Relaxed structures: P-3m1 Sm2O2Se(01-11) on R3m BaTiO3(11-20)

3 cells of Sm2O2Se(01-11) on 4 of BaTiO3(11-20), with [1-101] along [1-100]; the film is strained by +3.7% and −3.8% in the plane and +0.5% along its normal. The learned potential PET-MAD placed the film on the substrate, for up to three pairs of terminations. DFT then relaxed up to 6 Å on each side of the interface, with the rest of the substrate held and the rest of the film rigid, and the same atoms of each slab alone.

The interface (28 Ba, 120 O, 18 Se, 36 Sm and 28 Ti atoms), relaxed in r2SCAN+rVV10:
230
Lattice="-7.9878 5.6645 0 -8.0184 -5.6645 0 0 0 50.4" pbc="T T F"
O -10.045 -1.433 6.608
O -6.043 -1.433 6.608
O -2.042 -1.433 6.608
O -6.028 4.232 6.608
Ba -12.024 -0.022 7.64
Ba -8.023 -0.022 7.64
Ba -4.021 -0.022 7.64
Ba -8.007 5.642 7.64
O -8.06 -2.998 7.784
O -12.046 2.667 7.784
O -8.044 2.667 7.784
O -4.043 2.667 7.784
Ti -10.016 -2.634 7.863
Ti -6.014 -2.634 7.863
Ti -10 3.031 7.863
Ti -5.999 3.031 7.863
O -14.049 1.244 9.124
O -10.047 1.244 9.124
O -6.046 1.244 9.124
O -2.044 1.244 9.124
O -10.05 -1.506 9.275
O -6.048 -1.506 9.275
O -10.034 4.158 9.275
O -6.033 4.158 9.275
Ba -8.014 -2.841 10.638
O -12.081 -0.052 10.585
O -8.079 -0.052 10.585
O -4.078 -0.052 10.585
O -0.076 -0.052 10.585
Ti -13.948 0.079 10.582
Ti -9.947 0.079 10.582
Ti -5.945 0.079 10.582
Ti -1.944 0.079 10.582
Ba -12 2.823 10.638
Ba -7.998 2.823 10.638
Ba -3.997 2.823 10.638
O -10.051 -1.495 12.038
O -6.049 -1.495 12.038
O -14.045 1.338 12.003
O -10.043 1.338 12.003
O -6.042 1.338 12.003
O -2.04 1.338 12.003
O -10.036 4.17 12.038
O -6.034 4.17 12.038
O -8.079 -2.893 13.434
Ti -9.973 -2.778 13.434
Ti -5.972 -2.778 13.434
Ba -12.007 -0.004 13.434
Ba -8.006 -0.004 13.434
Ba -4.004 -0.004 13.434
O -12.065 2.771 13.434
O -8.064 2.771 13.434
O -4.062 2.771 13.434
Ti -9.958 2.886 13.434
Ti -5.956 2.886 13.434
Ba -7.99 5.661 13.434
O -10.051 -1.495 14.83
O -6.049 -1.495 14.83
O -10.036 4.17 14.83
O -6.034 4.17 14.83
O -14.045 1.338 14.865
O -10.043 1.338 14.865
O -6.042 1.338 14.865
O -2.04 1.338 14.865
Ba -8.013 -2.836 16.261
O -12.073 -0.061 16.261
O -8.071 -0.061 16.261
O -4.07 -0.061 16.261
Ti -13.967 0.054 16.261
Ti -9.966 0.054 16.261
Ti -5.964 0.054 16.261
Ti -1.962 0.054 16.261
Ba -12 2.829 16.261
Ba -7.998 2.829 16.261
Ba -3.997 2.829 16.261
O -8.056 5.604 16.261
O -10.051 -1.495 17.692
O -6.049 -1.495 17.692
O -14.045 1.338 17.657
O -10.043 1.338 17.657
O -6.042 1.338 17.657
O -2.04 1.338 17.657
O -10.036 4.17 17.692
O -6.034 4.17 17.692
O -8.079 -2.893 19.088
Ti -9.973 -2.778 19.088
Ti -5.972 -2.778 19.088
Ba -12.007 -0.004 19.088
Ba -8.006 -0.004 19.088
Ba -4.004 -0.004 19.088
O -12.065 2.771 19.088
O -8.064 2.771 19.088
O -4.062 2.771 19.088
Ti -9.958 2.886 19.088
Ti -5.956 2.886 19.088
Ba -7.99 5.661 19.088
O -10.045 -1.517 20.476
O -6.054 -1.481 20.465
O -6.037 4.147 20.457
O -10.042 4.159 20.478
O -14.042 1.349 20.557
O -10.052 1.345 20.553
O -6.05 1.343 20.565
O -2.033 1.333 20.557
Ba -3.959 2.808 21.828
Ba -8.002 -2.866 21.881
O -12.07 -0.108 21.904
O -8.107 -0.055 21.933
Ti -5.946 0.022 21.909
O -4.099 -0.044 21.929
Ti -1.922 0.047 21.948
Ba -12.013 2.791 21.91
Ba -8.027 2.802 21.884
O -8.063 5.57 21.923
Ti -13.935 0.06 21.96
Ti -9.974 0.077 21.952
O -6.045 -1.569 23.201
O -6.024 4.131 23.246
O -10.006 -1.485 23.344
O -2.121 -1.488 23.28
O -14.014 1.187 23.414
O -10.152 1.238 23.41
O -1.989 1.221 23.425
O -6.102 1.165 23.453
O -3.994 2.657 24.521
Ti -5.855 2.819 24.477
Ti -9.913 -2.771 24.599
O -8.219 2.684 24.607
O -7.993 -3.042 24.654
Ti -6.028 -2.622 24.665
O -12.121 2.665 24.736
Ti -10.049 3.008 24.661
Ba -8.112 0.034 24.899
Ba -4.004 -0.046 24.945
Ba -12.028 -0.172 25.008
Ba -7.922 5.453 24.959
O -6.105 -1.287 25.85
O -6.048 3.703 25.966
O -10.059 4.179 26.04
O -10.03 -1.864 26.122
O -7.843 1.046 27.412
O -7.766 5.02 27.571
O -7.703 -2.741 27.716
Se -4.211 1.126 28.025
Sm -6.734 3.018 28.084
Sm -6.66 -0.839 28.183
Se -4.251 -2.755 28.292
Se -12.248 -0.697 28.298
Sm -6.729 -4.552 28.458
Sm -9.826 -2.622 28.456
Sm -1.875 -0.818 28.46
Sm -9.841 1.103 28.67
O -8.786 3.001 29.297
O -8.88 -4.572 29.403
O -8.786 -0.772 29.355
O -6.16 2.995 30.42
O -6.146 -0.765 30.479
O -14.188 1.106 30.63
Sm -5.08 -2.657 31.25
Sm -13.09 -0.817 31.245
Sm -5.075 1.113 31.209
Se -10.725 -2.664 31.387
Se -2.713 -0.791 31.389
Se -10.668 1.106 31.445
Sm -8.346 -4.543 31.632
Sm -8.264 -0.766 31.598
Sm -8.257 3.018 31.573
O -7.16 1.142 32.34
O -7.199 -2.63 32.365
O -7.179 4.873 32.362
O -4.61 -2.714 33.531
O -12.608 -0.826 33.531
O -4.6 1.062 33.531
Sm -11.564 -2.786 34.281
Sm -3.556 -0.898 34.281
Sm -11.554 0.99 34.281
Se -9.128 -4.559 34.463
Se -9.118 -0.783 34.463
Se -9.108 2.993 34.463
Sm -6.685 -2.555 34.644
Sm -14.683 -0.667 34.644
Sm -6.675 1.221 34.644
O -5.628 -0.74 35.393
O -13.626 1.148 35.393
O -5.618 3.036 35.393
O -11.06 -2.714 36.6
O -3.051 -0.826 36.6
O -11.049 1.062 36.6
Sm -10.006 -0.898 37.35
Sm -1.997 0.99 37.35
Sm -9.995 2.878 37.35
Se -7.57 -2.671 37.531
Se -7.56 1.105 37.531
Se -7.55 4.882 37.531
Sm -5.127 -0.667 37.713
Sm -13.125 1.221 37.713
Sm -5.116 3.11 37.713
O -4.08 -2.628 38.461
O -12.078 -0.74 38.461
O -4.07 1.148 38.461
O -9.512 -4.588 39.579
O -9.502 -0.812 39.579
O -9.492 2.965 39.579
Sm -8.472 -2.7 40.265
Sm -8.462 1.077 40.265
Sm -8.451 4.853 40.265
Se -6.01 -0.782 40.448
Se -14.008 1.106 40.448
Se -6 2.994 40.448
Sm -11.608 -0.782 40.688
Sm -3.6 1.106 40.688
Sm -11.598 2.994 40.688
O -10.551 -2.682 41.359
O -2.542 -0.794 41.359
O -10.54 1.094 41.359
O -7.902 -2.678 42.42
O -7.891 1.099 42.42
O -7.881 4.875 42.42
Sm -6.919 -4.571 43.139
Sm -6.908 -0.795 43.139
Sm -6.898 2.981 43.139
Sm -9.974 -2.674 43.521
Sm -1.965 -0.785 43.521
Sm -9.963 1.103 43.521
Se -4.536 -2.674 43.596
Se -12.534 -0.786 43.596
Se -4.526 1.102 43.596
O -8.978 -4.561 44.073
O -8.968 -0.785 44.073
O -8.958 2.991 44.073

The strained slab of P-3m1 Sm2O2Se(01-11) alone (36 O, 18 Se and 36 Sm atoms), relaxed in r2SCAN+rVV10:
90
Lattice="-7.9878 5.6645 0 -8.0184 -5.6645 0 0 0 30.24" pbc="T T F"
O -7.885 -2.693 6.74
O -7.875 1.083 6.74
O -7.864 4.859 6.74
Sm -6.829 -4.583 7.347
Se -4.306 -2.692 7.296
Se -12.304 -0.804 7.296
Sm -6.819 -0.807 7.347
Se -4.296 1.084 7.296
Sm -6.808 2.969 7.347
Sm -9.95 -2.691 7.732
Sm -1.942 -0.803 7.732
Sm -9.94 1.085 7.732
O -8.913 -4.581 8.509
O -8.903 -0.805 8.509
O -8.892 2.971 8.509
O -6.25 -0.799 9.592
O -14.248 1.089 9.592
O -6.24 2.977 9.592
Sm -5.16 -2.697 10.321
Sm -13.158 -0.809 10.321
Sm -5.149 1.079 10.321
Se -10.782 -2.694 10.544
Se -2.774 -0.806 10.544
Se -10.772 1.082 10.544
Sm -8.362 -4.562 10.738
Sm -8.352 -0.786 10.738
Sm -8.341 2.991 10.738
O -7.253 -2.671 11.464
O -7.243 1.106 11.464
O -7.233 4.882 11.464
O -4.682 -2.74 12.654
O -12.68 -0.852 12.654
O -4.672 1.036 12.654
Sm -11.636 -2.812 13.404
Sm -3.628 -0.924 13.404
Sm -11.626 0.964 13.404
Se -9.201 -4.585 13.586
Se -9.191 -0.809 13.586
Se -9.18 2.967 13.586
Sm -6.757 -2.581 13.767
Sm -14.755 -0.693 13.767
Sm -6.747 1.196 13.767
O -5.7 -0.766 14.516
O -13.698 1.122 14.516
O -5.69 3.01 14.516
O -11.132 -2.74 15.723
O -3.124 -0.852 15.723
O -11.122 1.036 15.723
Sm -10.078 -0.924 16.473
Sm -2.07 0.964 16.473
Sm -10.068 2.852 16.473
Se -7.643 -2.697 16.654
Se -7.632 1.079 16.654
Se -7.622 4.856 16.654
Sm -5.199 -0.693 16.835
Sm -13.197 1.196 16.835
Sm -5.189 3.084 16.835
O -4.152 -2.654 17.584
O -12.15 -0.766 17.584
O -4.142 1.122 17.584
O -9.575 -0.837 18.702
O -1.566 1.051 18.702
O -9.564 2.939 18.702
Sm -8.544 -2.725 19.388
Sm -8.534 1.051 19.388
Sm -8.524 4.827 19.388
Se -6.082 -0.808 19.571
Se -14.08 1.08 19.571
Se -6.072 2.968 19.571
Sm -11.681 -0.808 19.811
Sm -3.672 1.08 19.811
Sm -11.67 2.969 19.811
O -10.623 -2.708 20.482
O -2.615 -0.82 20.482
O -10.613 1.068 20.482
O -7.974 -2.703 21.543
O -7.964 1.073 21.543
O -7.954 4.849 21.543
Sm -6.991 -4.597 22.262
Sm -6.981 -0.821 22.262
Sm -6.971 2.955 22.262
Sm -10.046 -2.699 22.644
Sm -2.038 -0.811 22.644
Sm -10.036 1.077 22.644
Se -4.608 -2.7 22.72
Se -12.606 -0.812 22.72
Se -4.598 1.076 22.72
O -9.05 -4.587 23.196
O -9.04 -0.811 23.196
O -9.03 2.965 23.196
